Relaxed structures: Fd-3m ZrW2(110) on Fd-3m LaRh2(110)

1 cell of ZrW2(110) on 1 of LaRh2(110), with [1-10] along [1-10]; the film is strained by +0.3% and +0.3% in the plane and −0.2% along its normal. The learned potential PET-MAD placed the film on the substrate, for up to three pairs of terminations. DFT then relaxed up to 6 Å on each side of the interface, with the rest of the substrate held and the rest of the film rigid, and the same atoms of each slab alone.

The interface (10 La, 20 Rh, 20 W and 10 Zr atoms), relaxed in r2SCAN+rVV10:
60
Lattice="5.3938 0 0 0 7.628 0 0 0 38.4" pbc="T T F"
La 5.385 2.224 6.522
La 2.693 7.329 6.55
Rh 1.357 4.763 6.755
Rh 4.052 4.763 6.751
Rh 2.704 2.838 7.889
Rh 0.003 6.692 7.889
Rh 1.35 0.953 9.19
Rh 4.048 0.952 9.195
La 0.002 3.803 9.362
La 2.697 5.726 9.365
Rh 2.699 2.834 10.595
Rh 0.003 6.696 10.591
La 2.697 0 11.965
La 0 1.907 11.965
Rh 1.348 4.768 11.965
Rh 4.045 4.768 11.965
Rh 2.697 2.861 13.313
Rh 0 6.675 13.313
La 0 3.856 14.638
La 2.696 5.683 14.64
Rh 1.348 0.954 14.651
Rh 4.045 0.955 14.651
Rh 2.696 2.92 16.024
Rh 5.393 6.618 16.024
La 5.391 1.953 17.215
La 2.694 7.588 17.217
Rh 1.348 4.77 17.533
Rh 4.044 4.77 17.533
Rh 2.696 2.88 18.771
Rh 5.392 6.66 18.771
Zr 0.002 3.84 19.992
Zr 2.698 5.701 19.992
W 1.349 0.957 20.123
W 4.047 0.956 20.123
W 2.699 2.87 21.404
W 0.002 6.672 21.404
Zr 2.699 0 22.712
Zr 0.002 1.914 22.712
W 1.35 4.771 22.691
W 4.047 4.771 22.691
W 2.699 2.867 24.073
W 0.002 6.675 24.073
W 1.35 0.957 25.408
W 4.048 0.957 25.408
Zr 0.002 3.819 25.408
Zr 2.699 5.724 25.409
W 2.699 2.863 26.75
W 0.002 6.679 26.752
Zr 2.698 0.002 28.128
Zr 0.002 1.908 28.128
W 1.353 4.77 28.087
W 4.049 4.77 28.087
W 2.703 2.874 29.442
W 0.005 6.665 29.442
Zr 0.007 3.808 30.724
Zr 2.704 5.728 30.723
W 1.353 0.952 30.846
W 4.049 0.953 30.844
W 2.704 2.956 31.898
W 0.009 6.586 31.902

The slab of Fd-3m LaRh2(110) alone (10 La and 20 Rh atoms), relaxed in r2SCAN+rVV10:
30
Lattice="5.3938 0 0 0 7.628 0 0 0 25.6" pbc="T T F"
La 5.385 2.224 6.808
La 2.693 7.329 6.836
Rh 1.357 4.763 7.042
Rh 4.052 4.763 7.038
Rh 2.704 2.838 8.175
Rh 0.003 6.692 8.175
Rh 1.35 0.953 9.476
Rh 4.048 0.952 9.481
La 0.002 3.803 9.648
La 2.697 5.726 9.651
Rh 2.699 2.834 10.881
Rh 0.003 6.696 10.877
La 2.697 0 12.251
La 0 1.907 12.251
Rh 1.348 4.768 12.251
Rh 4.045 4.768 12.251
Rh 2.697 2.861 13.6
Rh 0 6.675 13.6
Rh 1.348 0.954 14.993
Rh 4.045 0.953 14.994
La 0 3.769 15.012
La 2.697 5.764 15.009
Rh 2.697 2.817 16.255
Rh 0.001 6.718 16.252
Rh 1.35 4.769 17.532
Rh 4.048 4.768 17.531
La 2.699 7.466 18.04
La 0.002 2.076 18.052
Rh 2.7 2.737 18.803
Rh 5.392 6.806 18.799

The strained slab of Fd-3m ZrW2(110) alone (20 W and 10 Zr atoms), relaxed in r2SCAN+rVV10:
30
Lattice="5.3938 0 0 0 7.628 0 0 0 25.6" pbc="T T F"
W 1.35 0.962 6.925
W 4.047 0.961 6.925
Zr 0.002 3.768 6.934
Zr 2.698 5.783 6.935
W 2.698 2.844 8.131
W 0.001 6.706 8.131
Zr 2.698 0.028 9.474
Zr 0.001 1.895 9.474
W 1.35 4.776 9.474
W 4.047 4.775 9.473
W 2.698 2.871 10.838
W 0.001 6.679 10.838
W 1.349 0.961 12.164
W 4.047 0.961 12.164
Zr 0.002 3.823 12.164
Zr 2.698 5.728 12.165
W 2.698 2.867 13.506
W 0.001 6.684 13.508
W 1.352 4.774 14.842
W 4.048 4.774 14.843
Zr 2.698 0.006 14.884
Zr 0.002 1.912 14.883
W 2.702 2.879 16.197
W 0.004 6.67 16.198
Zr 0.006 3.812 17.479
Zr 2.703 5.732 17.479
W 1.352 0.957 17.602
W 4.049 0.957 17.6
W 2.704 2.961 18.654
W 0.008 6.59 18.658

The interface (10 La, 20 Rh, 20 W and 10 Zr atoms), relaxed in r2SCAN+rVV10:
60
Lattice="5.3938 0 0 0 7.628 0 0 0 40.32" pbc="T T F"
Rh 2.714 3.082 6.998
La 0.003 3.451 7.664
La 2.698 5.859 7.973
Rh 1.352 0.948 8.239
Rh 4.048 0.943 8.24
Rh 0.004 6.635 9.37
Rh 2.7 2.842 9.514
Rh 1.335 4.753 10.69
Rh 4.056 4.758 10.69
La 5.389 1.975 10.753
La 2.693 7.601 10.811
Rh 0 6.656 12.094
Rh 2.697 2.889 12.152
Rh 1.348 0.953 13.462
Rh 4.045 0.953 13.462
La 0 3.814 13.462
La 2.697 5.721 13.462
Rh 2.699 2.826 14.839
Rh 0.002 6.678 14.802
La 2.7 0.035 16.11
La 0.003 1.853 16.133
Rh 1.348 4.756 16.127
Rh 4.054 4.755 16.127
Rh 2.703 2.803 17.521
Rh 0.005 6.693 17.567
La 0.009 3.775 18.711
La 2.705 5.75 18.651
Rh 1.388 1.003 19.103
Rh 4.021 1.004 19.102
Rh 2.705 2.934 20.344
W 0.008 6.832 20.253
Zr 2.706 0.198 21.538
Zr 0.009 2.068 21.557
W 1.353 4.973 21.612
W 4.058 4.972 21.612
W 2.706 3.082 22.937
W 0.009 6.901 22.932
W 1.36 1.166 24.244
W 4.053 1.166 24.244
Zr 0.009 4.021 24.251
Zr 2.706 5.941 24.263
W 2.706 3.076 25.607
W 0.009 6.892 25.603
Zr 0.01 2.122 26.95
W 1.357 4.984 26.95
W 4.055 4.984 26.949
Zr 2.706 0.217 26.95
W 2.708 3.085 28.282
W 0.011 6.898 28.268
W 1.374 1.195 29.633
W 4.045 1.196 29.635
Zr 2.709 5.91 29.64
Zr 0.009 4.026 29.666
W 0.015 6.896 30.906
W 2.71 3.077 31.079
Zr 2.715 0.13 32.186
Zr 0.011 2.042 32.198
W 1.38 4.96 32.282
W 4.034 4.962 32.287
W 0.008 6.86 33.361

The slab of Fd-3m LaRh2(110) alone (10 La and 20 Rh atoms), relaxed in r2SCAN+rVV10:
30
Lattice="5.3938 0 0 0 7.628 0 0 0 26.88" pbc="T T F"
Rh 2.714 3.082 6.965
La 0.003 3.451 7.631
La 2.698 5.859 7.94
Rh 1.352 0.948 8.206
Rh 4.048 0.943 8.207
Rh 0.004 6.635 9.337
Rh 2.7 2.842 9.481
La 5.389 1.975 10.721
Rh 1.335 4.753 10.657
Rh 4.056 4.758 10.657
La 2.693 7.601 10.778
Rh 2.697 2.889 12.119
Rh 0 6.656 12.062
Rh 1.348 0.953 13.43
Rh 4.045 0.953 13.43
La 0 3.814 13.43
La 2.697 5.721 13.43
Rh 2.698 2.857 14.776
Rh 0.002 6.655 14.81
La 0.003 1.956 16.121
La 2.7 7.608 16.099
Rh 1.353 4.763 16.189
Rh 4.048 4.764 16.189
Rh 2.704 2.866 17.385
Rh 0.006 6.618 17.532
Rh 1.369 0.955 18.65
Rh 4.054 0.964 18.65
La 2.708 5.794 18.859
La 0.012 3.427 19.228
Rh 2.707 3.08 19.933

The strained slab of Fd-3m ZrW2(110) alone (20 W and 10 Zr atoms), relaxed in r2SCAN+rVV10:
30
Lattice="5.3938 0 0 0 7.628 0 0 0 25.92" pbc="T T F"
W 0.009 6.835 6.494
Zr 0.009 2.046 7.645
W 1.37 4.937 7.611
W 4.041 4.936 7.612
Zr 2.706 0.097 7.687
W 2.705 3.093 8.875
W 0.009 6.851 8.982
W 1.362 1.156 10.274
W 4.049 1.156 10.274
Zr 0.009 4.005 10.255
Zr 2.705 5.897 10.279
W 2.706 3.062 11.615
W 0.009 6.868 11.635
Zr 2.705 0.199 12.963
Zr 0.009 2.105 12.963
W 1.356 4.966 12.963
W 4.055 4.966 12.962
W 2.707 3.068 14.295
W 0.01 6.881 14.28
W 1.373 1.178 15.646
W 4.045 1.178 15.648
Zr 0.009 4.009 15.679
Zr 2.708 5.893 15.653
W 0.015 6.879 16.919
W 2.71 3.059 17.092
Zr 2.714 0.113 18.199
Zr 0.01 2.025 18.211
W 1.379 4.943 18.294
W 4.034 4.944 18.3
W 0.007 6.843 19.373

The interface (10 La, 20 Rh, 20 W and 10 Zr atoms), relaxed in r2SCAN+rVV10:
60
Lattice="5.3938 0 0 0 7.628 0 0 0 38.4" pbc="T T F"
Rh 2.703 2.946 6.59
Rh 0.001 6.596 6.591
La 0 3.615 7.291
La 2.692 5.915 7.291
Rh 4.04 0.95 7.838
Rh 1.347 0.953 7.839
Rh 2.697 2.909 9.106
Rh 0.002 6.624 9.104
La 5.388 1.972 10.376
Rh 1.345 4.764 10.381
Rh 4.045 4.767 10.38
La 2.694 7.561 10.374
Rh 2.697 2.861 11.784
Rh 0 6.675 11.784
Rh 1.348 0.953 13.132
Rh 4.045 0.953 13.132
La 0 3.814 13.132
La 2.697 5.721 13.132
Rh 2.698 2.83 14.509
Rh 0.001 6.71 14.508
La 2.699 0.058 15.772
La 0.002 1.858 15.778
Rh 1.351 4.772 15.777
Rh 4.048 4.771 15.777
Rh 2.701 2.857 17.258
Rh 0.004 6.69 17.256
La 0.005 3.763 18.297
La 2.702 5.79 18.297
Rh 1.354 0.961 18.824
Rh 4.051 0.962 18.824
W 2.703 2.841 19.955
W 0.006 6.712 19.956
Zr 2.703 0.007 21.272
Zr 0.006 1.919 21.272
W 1.355 4.777 21.262
W 4.052 4.777 21.262
W 2.704 2.867 22.609
W 0.007 6.688 22.61
W 1.355 0.964 23.953
W 4.052 0.964 23.953
Zr 0.007 3.822 23.953
Zr 2.704 5.733 23.953
W 2.704 2.869 25.292
W 0.007 6.686 25.294
Zr 2.704 0.011 26.635
Zr 0.007 1.917 26.636
W 1.356 4.778 26.635
W 4.051 4.778 26.635
W 2.705 2.867 27.962
W 0.009 6.687 27.962
W 1.357 0.962 29.347
W 4.056 0.963 29.347
Zr 0.009 3.847 29.324
Zr 2.704 5.703 29.325
W 2.711 2.865 30.72
W 0.011 6.686 30.725
Zr 0.01 1.969 31.813
Zr 2.706 7.586 31.816
W 1.364 4.78 31.858
W 4.054 4.779 31.857

The slab of Fd-3m LaRh2(110) alone (10 La and 20 Rh atoms), relaxed in r2SCAN+rVV10:
30
Lattice="5.3938 0 0 0 7.628 0 0 0 25.6" pbc="T T F"
Rh 2.703 2.946 6.796
Rh 0.001 6.596 6.797
La 0 3.615 7.497
La 2.692 5.915 7.497
Rh 4.04 0.95 8.044
Rh 1.347 0.953 8.045
Rh 2.697 2.909 9.312
Rh 0.002 6.624 9.31
La 5.388 1.972 10.581
Rh 1.345 4.764 10.587
Rh 4.045 4.767 10.586
La 2.694 7.561 10.58
Rh 2.697 2.861 11.99
Rh 0 6.675 11.99
Rh 1.348 0.953 13.338
Rh 4.045 0.953 13.338
La 0 3.814 13.338
La 2.697 5.721 13.338
Rh 2.695 2.875 14.732
Rh 5.392 6.661 14.731
La 5.387 1.917 15.926
La 2.69 7.619 15.925
Rh 1.355 4.787 16.116
Rh 4.052 4.75 16.114
Rh 2.655 2.914 17.433
Rh 5.351 6.623 17.434
Rh 3.707 0.751 18.528
Rh 1.009 1.158 18.526
La 5.174 3.525 18.746
La 2.477 6.02 18.752

The strained slab of Fd-3m ZrW2(110) alone (20 W and 10 Zr atoms), relaxed in r2SCAN+rVV10:
30
Lattice="5.3938 0 0 0 7.628 0 0 0 25.6" pbc="T T F"
W 2.705 2.809 6.933
W 0.008 6.766 6.933
W 1.356 4.788 8.012
W 4.053 4.788 8.011
Zr 2.705 0.023 8.118
Zr 0.008 1.924 8.118
W 2.705 2.875 9.397
W 0.008 6.7 9.398
Zr 0.008 3.839 10.733
Zr 2.705 5.737 10.733
W 1.356 0.974 10.774
W 4.053 0.974 10.774
W 2.705 2.88 12.092
W 0.008 6.696 12.094
Zr 2.705 0.022 13.435
Zr 0.008 1.927 13.436
W 1.357 4.788 13.435
W 4.053 4.788 13.435
W 2.707 2.877 14.762
W 0.01 6.697 14.762
W 1.358 0.972 16.147
W 4.056 0.973 16.148
Zr 0.01 3.857 16.124
Zr 2.705 5.713 16.125
W 2.712 2.875 17.52
W 0.012 6.696 17.525
Zr 0.011 1.979 18.614
Zr 2.707 7.596 18.616
W 1.365 4.79 18.658
W 4.055 4.789 18.657
